Relaxed crystal structures

Sr3TiO5 (P4/ncc), relaxed in r2SCAN:
{"group": "P4/ncc", "origin": 1, "cell": {"a": 7.168, "c": 11.245}, "sites": [["Sr", "8f", 0.1981, 0.1981, 0.25], ["Sr", "4c", 0, 0.5, -0.0146], ["Ti", "4b", 0, 0, 0], ["O", "16g", 0.1815, -0.0807, 0.0995], ["O", "4c", 0, 0.5, 0.2013]]}

SrO (P-3m1), relaxed in r2SCAN:
{"group": "P-3m1", "cell": {"a": 3.606, "c": 15.186}, "sites": [["Sr", "1a", 0, 0, 0], ["Sr", "2d", "1/3", "2/3", 0.8023], ["Sr", "2d", "1/3", "2/3", 0.3983], ["O", "2d", "1/3", "2/3", 0.0989], ["O", "2c", 0, 0, 0.2964], ["O", "1b", 0, 0, 0.5]]}

Sr20TiO21 (P-3), relaxed in r2SCAN:
{"group": "P-3", "cell": {"a": 9.581, "c": 8.871}, "sites": [["Ti", "1a", 0, 0, 0], ["Sr", "6g", 0.2808, 0.858, 0.0003], ["Sr", "6g", 0.235, 0.047, 0.3286], ["Sr", "6g", 0.5244, 0.9048, 0.3338], ["Sr", "2d", "1/3", "2/3", 0.6679], ["O", "6g", 0.7798, 0.9563, 0.1554], ["O", "6g", 0.4781, 0.0938, 0.167], ["O", "2d", "1/3", "2/3", 0.1685], ["O", "1b", 0, 0, 0.5], ["O", "6g", 0.2868, 0.8585, 0.4986]]}

SrO (R-3m), relaxed in r2SCAN:
{"group": "R-3m", "cell": {"a": 3.606, "c": 45.544}, "sites": [["Sr", "3a", 0, 0, 0], ["Sr", "6c", 0, 0, 0.4002], ["Sr", "6c", 0, 0, 0.1337], ["O", "6c", 0, 0, 0.3004], ["O", "6c", 0, 0, 0.2325], ["O", "3b", 0, 0, 0.5]]}
